Relaxed structures: I4/mmm NbGa3(101) on R-3m Pt3Te4(0001)

7 cells of NbGa3(101) on 9 of Pt3Te4(0001), with [1-5-1] along [41-50]; the film is strained by +0.8% and −1.4% in the plane and +0.5% along its normal. The learned potential PET-MAD placed the film on the substrate, for up to three pairs of terminations. DFT then relaxed up to 6 Å on each side of the interface, with the rest of the substrate held and the rest of the film rigid, and the same atoms of each slab alone.

The interface (84 Ga, 28 Nb, 27 Pt and 36 Te atoms), relaxed in r2SCAN+rVV10:
175
Lattice="-1.9985 10.3844 0 -11.9909 0 0 0 0 38.4" pbc="T T F"
Te -12.002 2.303 7.051
Te -8.005 2.303 7.051
Te -4.008 2.303 7.051
Te -10.004 5.765 7.051
Te -6.007 5.765 7.051
Te -2.01 5.765 7.051
Te -12.002 9.226 7.051
Te -8.005 9.226 7.051
Te -4.008 9.226 7.051
Pt -10.004 1.148 8.455
Pt -6.007 1.148 8.455
Pt -2.01 1.148 8.455
Pt -12.002 4.609 8.455
Pt -8.005 4.609 8.455
Pt -4.008 4.609 8.455
Pt -10.004 8.071 8.455
Pt -6.007 8.071 8.455
Pt -2.01 8.071 8.455
Te -10.004 3.458 9.841
Te -6.007 3.458 9.841
Te -2.01 3.458 9.841
Te -12.002 6.92 9.841
Te -8.005 6.92 9.841
Te -4.008 6.92 9.841
Te -10.004 10.381 9.841
Te -6.007 10.381 9.841
Te -2.01 10.381 9.841
Te -3.961 2.224 12.478
Te -5.985 5.699 12.452
Te -11.973 2.399 12.625
Te -1.949 5.813 12.577
Te -8.001 9.161 12.573
Te -3.933 9.19 12.551
Te -11.968 9.345 12.647
Te -8.032 2.337 12.66
Te -10.022 5.87 12.663
Pt -3.948 4.553 13.631
Pt -5.989 1.114 13.718
Pt -1.947 1.109 13.73
Pt -5.954 8.007 13.675
Pt -8.016 4.686 13.799
Pt -1.931 8.104 13.814
Pt -10.029 1.242 13.921
Pt -11.98 4.688 13.875
Pt -10.02 8.166 13.909
Pt -5.964 3.457 15.064
Pt -3.909 6.843 15.082
Pt -5.921 10.309 15.094
Pt -1.975 3.405 15.155
Pt -7.97 7.026 15.246
Pt -8.016 0.138 15.342
Pt -2.021 10.359 15.321
Pt -10.032 3.572 15.403
Pt -12.024 6.959 15.418
Te -5.939 5.754 16.228
Te -4.029 2.192 16.323
Te -7.931 9.502 16.5
Te -12.029 2.273 16.587
Te -7.91 2.621 16.597
Te -2.088 5.599 16.585
Te -9.909 5.97 16.619
Te -4.146 8.967 16.581
Te -11.964 9.315 16.603
Ga -7.744 0.607 18.533
Ga -10.004 3.68 18.525
Ga -12.201 6.756 18.494
Ga -2.41 9.833 18.499
Ga -2.697 2.407 18.575
Ga -5.073 5.219 18.626
Ga -7.37 7.903 18.555
Nb -5.091 0.444 19.264
Nb -4.747 7.952 19.35
Nb -12.164 2.006 19.406
Nb -7.376 3.388 19.356
Nb -2.465 5.003 19.381
Nb -9.619 6.357 19.405
Nb -11.88 9.373 19.414
Ga -2.386 0.252 20.019
Ga -2.085 7.694 20.022
Ga -9.509 1.681 20.116
Ga -4.669 3.148 20.052
Ga -11.803 4.699 20.081
Ga -9.189 9.047 20.097
Ga -6.925 6.057 20.164
Ga -6.77 1.454 21.021
Ga -6.505 8.922 21.009
Ga -11.627 0.023 21.086
Ga -1.902 3.031 21.094
Ga -9.07 4.417 21.075
Ga -4.182 6.001 21.079
Ga -11.346 7.415 21.083
Ga -4.027 1.271 21.89
Ga -11.172 2.778 21.919
Ga -6.303 4.205 21.922
Ga -1.469 5.768 21.901
Ga -8.598 7.2 21.925
Ga -3.752 8.727 21.882
Ga -10.871 10.17 21.915
Nb -1.347 1.057 22.815
Nb -8.461 2.52 22.82
Nb -3.634 4.019 22.811
Nb -10.756 5.496 22.825
Nb -5.909 6.991 22.811
Nb -13.044 8.47 22.824
Nb -8.182 9.949 22.815
Ga -5.766 2.284 23.649
Ga -3.204 6.762 23.648
Ga -5.485 9.715 23.64
Ga -10.623 0.819 23.65
Ga -0.922 3.795 23.654
Ga -8.052 5.259 23.652
Ga -10.338 8.235 23.655
Ga -7.93 0.578 24.534
Ga -3.076 2.061 24.534
Ga -10.214 3.545 24.534
Ga -5.36 5.028 24.534
Ga -12.498 6.512 24.534
Ga -7.644 7.995 24.534
Ga -2.791 9.479 24.534
Ga -5.221 0.34 25.408
Ga -0.368 1.824 25.408
Ga -7.505 3.307 25.408
Ga -2.652 4.791 25.408
Ga -9.789 6.274 25.408
Ga -4.936 7.758 25.408
Ga -12.073 9.241 25.408
Nb -2.522 0.107 26.279
Nb -9.659 1.591 26.279
Nb -4.806 3.074 26.279
Nb -11.943 4.558 26.279
Nb -7.09 6.041 26.279
Nb -2.236 7.525 26.279
Nb -9.374 9.008 26.279
Ga -6.962 1.357 27.152
Ga -2.108 2.841 27.152
Ga -9.246 4.324 27.152
Ga -4.392 5.808 27.152
Ga -11.53 7.291 27.152
Ga -6.676 8.775 27.152
Ga -13.813 10.258 27.152
Ga -4.277 1.105 28.04
Ga -11.414 2.589 28.04
Ga -6.561 4.072 28.04
Ga -1.708 5.556 28.04
Ga -8.845 7.039 28.04
Ga -3.992 8.523 28.04
Ga -11.129 10.006 28.04
Ga -1.576 0.867 28.846
Ga -8.714 2.35 28.846
Ga -3.86 3.833 28.846
Ga -10.998 5.317 28.846
Ga -6.144 6.801 28.846
Ga -13.282 8.284 28.846
Ga -8.428 9.768 28.846
Nb -10.856 0.644 29.765
Nb -6.003 2.127 29.765
Nb -1.149 3.611 29.765
Nb -8.287 5.094 29.765
Nb -3.433 6.578 29.765
Nb -10.571 8.061 29.765
Nb -5.717 9.545 29.765
Ga -8.272 0.331 30.729
Ga -3.419 1.814 30.729
Ga -10.556 3.298 30.729
Ga -5.703 4.782 30.729
Ga -12.84 6.265 30.729
Ga -7.987 7.748 30.729
Ga -3.133 9.232 30.729
Ga -0.96 1.371 31.381
Ga -8.097 2.855 31.381
Ga -3.244 4.338 31.381
Ga -10.381 5.822 31.381
Ga -5.528 7.305 31.381
Ga -12.665 8.789 31.381
Ga -7.812 10.272 31.381

The strained slab of I4/mmm NbGa3(101) alone (84 Ga and 28 Nb atoms), relaxed in r2SCAN+rVV10:
112
Lattice="-1.9985 10.3844 0 -11.9909 0 0 0 0 26.88" pbc="T T F"
Ga -7.683 0.754 7.019
Ga -2.843 2.216 7.028
Ga -9.975 3.705 7.024
Ga -5.124 5.183 7.026
Ga -12.271 6.672 7.03
Ga -7.387 8.16 7.019
Ga -2.562 9.629 7.029
Nb -5.104 0.407 7.959
Nb -12.247 1.887 7.962
Nb -7.39 3.375 7.962
Nb -2.539 4.857 7.963
Nb -9.678 6.337 7.961
Nb -4.817 7.822 7.962
Nb -11.963 9.304 7.962
Ga -9.3 9.037 8.443
Ga -2.445 0.137 8.491
Ga -9.586 1.617 8.467
Ga -4.73 3.104 8.486
Ga -11.87 4.585 8.471
Ga -7.018 6.073 8.472
Ga -2.161 7.554 8.495
Ga -6.919 1.363 9.576
Ga -2.062 2.852 9.58
Ga -9.201 4.333 9.579
Ga -4.349 5.817 9.58
Ga -11.481 7.303 9.581
Ga -6.635 8.782 9.576
Ga -13.767 10.27 9.58
Ga -4.075 1.234 10.433
Ga -11.211 2.717 10.43
Ga -6.359 4.201 10.432
Ga -1.502 5.682 10.432
Ga -8.644 7.171 10.428
Ga -3.79 8.652 10.434
Ga -10.922 10.132 10.427
Nb -1.341 1.033 11.394
Nb -8.477 2.517 11.395
Nb -3.624 4 11.395
Nb -10.761 5.484 11.395
Nb -5.908 6.969 11.395
Nb -13.046 8.45 11.394
Nb -8.191 9.935 11.395
Ga -10.627 0.796 12.172
Ga -5.776 2.281 12.174
Ga -0.921 3.763 12.174
Ga -8.06 5.249 12.173
Ga -3.206 6.73 12.175
Ga -10.343 8.215 12.173
Ga -5.491 9.698 12.175
Ga -7.943 0.552 13.091
Ga -3.089 2.036 13.091
Ga -10.226 3.519 13.091
Ga -5.373 5.003 13.091
Ga -12.511 6.486 13.091
Ga -7.657 7.97 13.091
Ga -2.804 9.453 13.091
Ga -5.234 0.315 13.964
Ga -0.381 1.799 13.964
Ga -7.518 3.282 13.964
Ga -2.665 4.766 13.964
Ga -9.802 6.249 13.964
Ga -4.949 7.733 13.964
Ga -12.086 9.216 13.964
Nb -2.534 0.082 14.835
Nb -9.672 1.566 14.835
Nb -4.819 3.049 14.835
Nb -11.956 4.533 14.835
Nb -7.103 6.016 14.835
Nb -2.249 7.5 14.835
Nb -9.386 8.983 14.835
Ga -6.974 1.332 15.709
Ga -2.121 2.816 15.709
Ga -9.258 4.299 15.709
Ga -4.405 5.783 15.709
Ga -11.542 7.266 15.709
Ga -6.689 8.75 15.709
Ga -13.826 10.233 15.709
Ga -4.29 1.08 16.597
Ga -11.427 2.563 16.597
Ga -6.574 4.047 16.597
Ga -1.72 5.53 16.597
Ga -8.858 7.014 16.597
Ga -4.004 8.498 16.597
Ga -11.142 9.981 16.597
Ga -1.589 0.841 17.403
Ga -8.726 2.325 17.403
Ga -3.873 3.808 17.403
Ga -11.011 5.292 17.403
Ga -6.157 6.775 17.403
Ga -13.294 8.259 17.403
Ga -8.441 9.742 17.403
Nb -10.869 0.619 18.321
Nb -6.016 2.102 18.321
Nb -1.162 3.585 18.321
Nb -8.3 5.069 18.321
Nb -3.446 6.552 18.321
Nb -10.583 8.036 18.321
Nb -5.73 9.52 18.321
Ga -8.285 0.306 19.286
Ga -3.431 1.789 19.286
Ga -10.569 3.273 19.286
Ga -5.715 4.756 19.286
Ga -12.853 6.24 19.286
Ga -7.999 7.723 19.286
Ga -3.146 9.207 19.286
Ga -0.973 1.346 19.938
Ga -8.11 2.83 19.938
Ga -3.256 4.313 19.938
Ga -10.394 5.797 19.938
Ga -5.54 7.28 19.938
Ga -12.678 8.764 19.938
Ga -7.824 10.247 19.938

The interface (84 Ga, 28 Nb, 27 Pt and 36 Te atoms), relaxed in r2SCAN+rVV10:
175
Lattice="-1.9985 10.3844 0 -11.9909 0 0 0 0 38.4" pbc="T T F"
Te -11.989 2.305 7.09
Te -7.992 2.305 7.09
Te -3.995 2.305 7.09
Te -9.991 5.767 7.09
Te -5.994 5.767 7.09
Te -1.997 5.767 7.09
Te -11.989 9.228 7.09
Te -7.992 9.228 7.09
Te -3.995 9.228 7.09
Pt -9.99 1.151 8.294
Pt -5.993 1.151 8.294
Pt -1.996 1.151 8.294
Pt -11.989 4.613 8.294
Pt -7.992 4.613 8.294
Pt -3.995 4.613 8.294
Pt -9.99 8.074 8.294
Pt -5.993 8.074 8.294
Pt -1.996 8.074 8.294
Pt -9.989 3.46 9.766
Pt -5.992 3.46 9.766
Pt -1.995 3.46 9.766
Pt -11.987 6.922 9.766
Pt -7.99 6.922 9.766
Pt -3.993 6.922 9.766
Pt -13.986 10.383 9.766
Pt -9.989 10.383 9.766
Pt -5.992 10.383 9.766
Te -11.986 2.308 10.996
Te -7.989 2.308 10.996
Te -3.992 2.308 10.996
Te -9.988 5.77 10.996
Te -5.991 5.77 10.996
Te -1.994 5.77 10.996
Te -11.986 9.231 10.996
Te -7.989 9.231 10.996
Te -3.992 9.231 10.996
Te -9.889 1.137 13.548
Te -2.015 1.14 13.549
Te -11.908 4.592 13.492
Te -1.969 8.069 13.495
Te -9.903 8.081 13.641
Te -4.011 4.625 13.652
Te -7.91 4.668 13.708
Te -5.955 1.215 13.791
Te -5.975 8.16 13.777
Pt -13.934 10.351 14.82
Pt -1.952 3.435 14.878
Pt -9.947 3.454 14.947
Pt -11.941 6.895 14.865
Pt -3.94 6.959 15.021
Pt -7.973 -0.001 15.082
Pt -3.942 0.07 15.175
Pt -5.961 3.53 15.184
Pt -7.965 6.96 15.157
Te -1.897 5.741 16.24
Te -11.927 2.218 16.25
Te -12.046 9.094 16.41
Te -8.062 2.292 16.495
Te -10.08 5.677 16.46
Te -8.013 9.28 16.539
Te -3.825 9.396 16.536
Te -3.899 2.49 16.586
Te -5.941 5.897 16.555
Ga -10.59 0.535 18.462
Ga -0.863 3.429 18.499
Ga -10.287 7.844 18.528
Ga -5.774 1.693 18.56
Ga -8.009 4.772 18.565
Ga -3.152 6.218 18.554
Ga -5.546 9.053 18.569
Nb -1.241 0.575 19.316
Nb -8.379 2.124 19.292
Nb -3.514 3.491 19.325
Nb -10.65 5.117 19.274
Nb -5.812 6.454 19.325
Nb -12.929 8.08 19.302
Nb -8.114 9.473 19.316
Ga -3.895 0.793 20.025
Ga -6.176 3.772 20.036
Ga -10.799 9.816 20.045
Ga -11.076 2.405 20.083
Ga -1.334 5.36 20.098
Ga -8.486 6.789 20.06
Ga -3.615 8.271 20.052
Ga -6.683 1.044 21.026
Ga -1.769 2.538 20.998
Ga -8.957 4.039 21.01
Ga -4.083 5.468 21.027
Ga -11.213 7.032 20.989
Ga -6.401 8.428 21.041
Ga -13.47 10.002 20.979
Ga -9.403 1.29 21.873
Ga -4.522 2.723 21.855
Ga -11.681 4.263 21.878
Ga -6.819 5.693 21.866
Ga -1.976 7.229 21.867
Ga -9.124 8.69 21.871
Ga -4.249 10.167 21.855
Nb -4.957 0.009 22.768
Nb -12.09 1.504 22.774
Nb -7.243 2.982 22.766
Nb -2.38 4.465 22.773
Nb -9.532 5.953 22.767
Nb -4.669 7.426 22.772
Nb -11.814 8.924 22.77
Ga -7.659 0.249 23.611
Ga -2.8 1.729 23.601
Ga -9.941 3.221 23.613
Ga -5.083 4.69 23.606
Ga -12.228 6.196 23.606
Ga -7.374 7.659 23.61
Ga -2.519 9.159 23.6
Ga -10.352 0.49 24.488
Ga -5.499 1.973 24.488
Ga -12.636 3.457 24.488
Ga -7.783 4.94 24.488
Ga -2.929 6.424 24.488
Ga -10.067 7.907 24.488
Ga -5.213 9.391 24.488
Ga -1.07 0.727 25.362
Ga -8.207 2.211 25.362
Ga -3.354 3.694 25.362
Ga -10.491 5.178 25.362
Ga -5.638 6.661 25.362
Ga -12.775 8.145 25.362
Ga -7.922 9.628 25.362
Nb -3.769 0.96 26.233
Nb -10.907 2.444 26.233
Nb -6.053 3.927 26.233
Nb -1.2 5.411 26.233
Nb -8.337 6.894 26.233
Nb -3.484 8.378 26.233
Nb -10.621 9.861 26.233
Ga -6.467 1.194 27.106
Ga -1.613 2.677 27.106
Ga -8.751 4.161 27.106
Ga -3.897 5.644 27.106
Ga -11.035 7.128 27.106
Ga -6.181 8.611 27.106
Ga -13.319 10.094 27.106
Ga -9.152 1.446 27.994
Ga -4.298 2.929 27.994
Ga -11.436 4.413 27.994
Ga -6.582 5.896 27.994
Ga -1.729 7.38 27.994
Ga -8.866 8.863 27.994
Ga -4.013 10.347 27.994
Ga -4.715 0.201 28.801
Ga -11.852 1.684 28.801
Ga -6.999 3.168 28.801
Ga -2.145 4.651 28.801
Ga -9.283 6.135 28.801
Ga -4.429 7.618 28.801
Ga -11.567 9.102 28.801
Nb -7.426 0.424 29.719
Nb -2.572 1.907 29.719
Nb -9.71 3.391 29.719
Nb -4.856 4.874 29.719
Nb -11.994 6.358 29.719
Nb -7.14 7.841 29.719
Nb -2.287 9.325 29.719
Ga -10.01 0.736 30.683
Ga -5.156 2.22 30.683
Ga -12.294 3.703 30.683
Ga -7.44 5.187 30.683
Ga -2.587 6.67 30.683
Ga -9.724 8.154 30.683
Ga -4.871 9.637 30.683
Ga -0.478 1.179 31.335
Ga -7.615 2.663 31.335
Ga -2.762 4.146 31.335
Ga -9.899 5.63 31.335
Ga -5.046 7.113 31.335
Ga -12.183 8.597 31.335
Ga -7.33 10.08 31.335

The interface (84 Ga, 28 Nb, 27 Pt and 36 Te atoms), relaxed in r2SCAN+rVV10:
175
Lattice="-1.9985 10.3844 0 -11.9909 0 0 0 0 38.4" pbc="T T F"
Te -12.002 2.303 6.713
Te -8.005 2.303 6.713
Te -4.008 2.303 6.713
Te -10.004 5.765 6.713
Te -6.007 5.765 6.713
Te -2.01 5.765 6.713
Te -12.002 9.226 6.713
Te -8.005 9.226 6.713
Te -4.008 9.226 6.713
Pt -10.004 1.148 8.117
Pt -6.007 1.148 8.117
Pt -2.01 1.148 8.117
Pt -12.002 4.609 8.117
Pt -8.005 4.609 8.117
Pt -4.008 4.609 8.117
Pt -10.004 8.071 8.117
Pt -6.007 8.071 8.117
Pt -2.01 8.071 8.117
Te -10.004 3.458 9.503
Te -6.007 3.458 9.503
Te -2.01 3.458 9.503
Te -12.002 6.92 9.503
Te -8.005 6.92 9.503
Te -4.008 6.92 9.503
Te -10.004 10.381 9.503
Te -6.007 10.381 9.503
Te -2.01 10.381 9.503
Te -4.026 2.301 12.143
Te -6.026 5.747 12.138
Te -8.03 2.31 12.197
Te -1.992 5.812 12.222
Te -8.033 9.205 12.161
Te -4.006 9.247 12.17
Te -12.004 2.372 12.26
Te -10.02 5.801 12.256
Te -12.009 9.291 12.288
Pt -6.017 8.051 13.344
Pt -6.028 1.123 13.365
Pt -2.019 1.17 13.397
Pt -8.026 4.611 13.413
Pt -4.014 4.61 13.354
Pt -10.007 1.21 13.502
Pt -11.988 4.667 13.51
Pt -10.019 8.108 13.475
Pt -2.004 8.114 13.46
Pt -6.025 3.424 14.79
Pt -8.005 6.933 14.845
Pt -4.04 6.897 14.828
Pt -6.044 10.334 14.792
Pt -7.984 0.054 14.927
Pt -0.03 0.054 14.934
Pt -2.043 3.469 14.882
Pt -9.959 3.54 14.992
Pt -11.983 6.985 14.996
Te -4.066 2.236 15.967
Te -6.058 5.691 16.018
Te -2.046 5.806 16.036
Te -4.057 9.208 15.98
Te -12.012 2.43 16.102
Te -8.015 9.211 16.143
Te -7.952 2.354 16.206
Te -12.009 9.395 16.179
Te -9.966 5.934 16.285
Ga -8.995 7.712 18.432
Ga -4.349 1.906 18.549
Ga -6.599 4.922 18.51
Ga -9.445 0.166 18.566
Ga -11.652 3.236 18.587
Ga -1.907 6.225 18.606
Ga -4.146 9.242 18.585
Ga -7.346 1.845 19.346
Ga -9.608 4.801 19.47
Ga -7.03 9.281 19.477
Ga -0.208 0.4 19.576
Ga -2.47 3.409 19.577
Ga -4.731 6.391 19.564
Ga -11.912 7.791 19.555
Nb -2.937 0.602 20.419
Nb -10.088 2.042 20.418
Nb -5.216 3.583 20.414
Nb -12.367 5.024 20.435
Nb -7.499 6.543 20.428
Nb -2.653 8.01 20.434
Nb -9.793 9.467 20.411
Ga -5.654 0.831 21.14
Ga -7.905 3.76 21.13
Ga -0.792 2.306 21.238
Ga -10.19 6.737 21.164
Ga -5.367 8.259 21.239
Ga -12.492 9.716 21.237
Ga -3.081 5.283 21.253
Ga -8.313 1.065 22.098
Ga -3.506 2.537 22.14
Ga -10.595 4.031 22.111
Ga -5.791 5.502 22.142
Ga -12.898 6.993 22.136
Ga -8.06 8.477 22.13
Ga -3.212 9.958 22.145
Ga -11.058 1.282 23
Ga -6.22 2.755 22.984
Ga -1.353 4.245 23.008
Ga -8.496 5.715 22.983
Ga -3.65 7.216 23.014
Ga -10.771 8.689 22.988
Ga -5.947 10.189 22.996
Nb -6.638 0.019 23.887
Nb -1.783 1.505 23.893
Nb -8.918 2.979 23.883
Nb -4.068 4.472 23.893
Nb -11.202 5.948 23.888
Nb -6.351 7.439 23.893
Nb -13.489 8.918 23.895
Ga -9.344 0.245 24.748
Ga -4.49 1.728 24.748
Ga -11.628 3.212 24.748
Ga -6.775 4.696 24.748
Ga -1.921 6.179 24.748
Ga -9.058 7.662 24.748
Ga -4.205 9.146 24.748
Ga -12.044 0.484 25.615
Ga -7.19 1.967 25.615
Ga -2.337 3.451 25.615
Ga -9.475 4.934 25.615
Ga -4.621 6.418 25.615
Ga -11.758 7.901 25.615
Ga -6.905 9.385 25.615
Ga -2.761 0.721 26.489
Ga -9.899 2.204 26.489
Ga -5.045 3.688 26.489
Ga -12.183 5.171 26.489
Ga -7.33 6.655 26.489
Ga -2.476 8.138 26.489
Ga -9.614 9.622 26.489
Nb -5.457 0.956 27.313
Nb -0.604 2.439 27.313
Nb -7.741 3.923 27.313
Nb -2.888 5.406 27.313
Nb -10.025 6.89 27.313
Nb -5.171 8.373 27.313
Nb -12.309 9.857 27.313
Ga -8.172 1.163 28.257
Ga -3.319 2.647 28.257
Ga -10.456 4.13 28.257
Ga -5.603 5.614 28.257
Ga -12.74 7.097 28.257
Ga -7.887 8.581 28.257
Ga -3.033 10.064 28.257
Ga -10.96 1.343 29.092
Ga -6.106 2.827 29.092
Ga -1.253 4.31 29.092
Ga -8.39 5.794 29.092
Ga -3.537 7.277 29.092
Ga -10.675 8.761 29.092
Ga -5.821 10.244 29.092
Ga -6.51 0.094 30.177
Ga -1.657 1.578 30.177
Ga -8.794 3.061 30.177
Ga -3.94 4.545 30.177
Ga -11.078 6.028 30.177
Ga -6.224 7.512 30.177
Ga -13.362 8.995 30.177
Nb -9.175 0.365 30.746
Nb -4.322 1.849 30.746
Nb -11.459 3.332 30.746
Nb -6.606 4.816 30.746
Nb -1.752 6.299 30.746
Nb -8.89 7.782 30.746
Nb -4.036 9.266 30.746
Ga -11.745 0.698 31.692
Ga -6.891 2.182 31.692
Ga -2.038 3.665 31.692
Ga -9.175 5.149 31.692
Ga -4.322 6.632 31.692
Ga -11.46 8.116 31.692
Ga -6.606 9.599 31.692

The strained slab of I4/mmm NbGa3(101) alone (84 Ga and 28 Nb atoms), relaxed in r2SCAN+rVV10:
112
Lattice="-1.9985 10.3844 0 -11.9909 0 0 0 0 26.88" pbc="T T F"
Ga -5.117 1.254 6.963
Ga -12.254 2.739 6.962
Ga -7.402 4.221 6.963
Ga -2.548 5.704 6.963
Ga -9.685 7.188 6.963
Ga -4.833 8.671 6.963
Ga -11.97 10.155 6.963
Ga -0.377 0.265 7.661
Ga -7.514 1.748 7.661
Ga -2.66 3.231 7.661
Ga -9.799 4.715 7.661
Ga -4.945 6.198 7.661
Ga -12.082 7.681 7.661
Ga -7.229 9.165 7.661
Nb -2.924 0.629 8.613
Nb -10.062 2.113 8.613
Nb -5.208 3.597 8.613
Nb -12.346 5.08 8.613
Nb -7.492 6.564 8.613
Nb -2.639 8.047 8.613
Nb -9.776 9.531 8.613
Ga -5.629 0.857 9.509
Ga -0.775 2.341 9.509
Ga -7.913 3.824 9.509
Ga -3.059 5.308 9.509
Ga -10.197 6.791 9.509
Ga -5.343 8.275 9.509
Ga -12.481 9.758 9.51
Ga -8.336 1.088 10.335
Ga -3.482 2.571 10.335
Ga -10.62 4.055 10.335
Ga -5.766 5.538 10.335
Ga -12.904 7.022 10.335
Ga -8.051 8.505 10.335
Ga -3.197 9.989 10.335
Ga -11.043 1.318 11.206
Ga -6.19 2.802 11.206
Ga -1.336 4.285 11.206
Ga -8.474 5.769 11.206
Ga -3.62 7.252 11.206
Ga -10.758 8.736 11.206
Ga -5.904 10.219 11.206
Nb -6.611 0.065 12.085
Nb -1.757 1.548 12.085
Nb -8.895 3.032 12.085
Nb -4.041 4.515 12.085
Nb -11.179 5.999 12.085
Nb -6.325 7.482 12.085
Nb -13.463 8.966 12.085
Ga -9.317 0.292 12.96
Ga -4.463 1.776 12.96
Ga -11.601 3.259 12.96
Ga -6.747 4.742 12.96
Ga -1.894 6.226 12.96
Ga -9.031 7.709 12.96
Ga -4.178 9.193 12.96
Ga -12.017 0.531 13.827
Ga -7.163 2.014 13.827
Ga -2.31 3.498 13.827
Ga -9.447 4.981 13.827
Ga -4.594 6.465 13.827
Ga -11.732 7.948 13.827
Ga -6.878 9.432 13.827
Ga -2.735 0.768 14.701
Ga -9.872 2.251 14.701
Ga -5.018 3.735 14.701
Ga -12.156 5.218 14.701
Ga -7.302 6.702 14.701
Ga -2.449 8.185 14.701
Ga -9.586 9.669 14.701
Nb -5.43 1.003 15.525
Nb -0.576 2.486 15.525
Nb -7.714 3.97 15.525
Nb -2.861 5.453 15.525
Nb -9.998 6.937 15.525
Nb -5.144 8.42 15.525
Nb -12.282 9.904 15.525
Ga -8.145 1.21 16.469
Ga -3.292 2.694 16.469
Ga -10.429 4.177 16.469
Ga -5.576 5.661 16.469
Ga -12.713 7.144 16.469
Ga -7.86 8.628 16.469
Ga -3.006 10.111 16.469
Ga -10.933 1.39 17.304
Ga -6.079 2.874 17.304
Ga -1.226 4.357 17.304
Ga -8.364 5.841 17.304
Ga -3.51 7.324 17.304
Ga -10.648 8.808 17.304
Ga -5.794 10.291 17.304
Ga -6.483 0.141 18.389
Ga -1.629 1.625 18.389
Ga -8.767 3.108 18.389
Ga -3.913 4.592 18.389
Ga -11.051 6.075 18.389
Ga -6.197 7.559 18.389
Ga -13.335 9.042 18.389
Nb -9.148 0.412 18.959
Nb -4.295 1.896 18.959
Nb -11.432 3.379 18.959
Nb -6.579 4.863 18.959
Nb -1.725 6.346 18.959
Nb -8.863 7.829 18.959
Nb -4.009 9.313 18.959
Ga -11.718 0.745 19.904
Ga -6.864 2.229 19.904
Ga -2.011 3.712 19.904
Ga -9.149 5.196 19.904
Ga -4.295 6.679 19.904
Ga -11.432 8.163 19.904
Ga -6.579 9.646 19.904
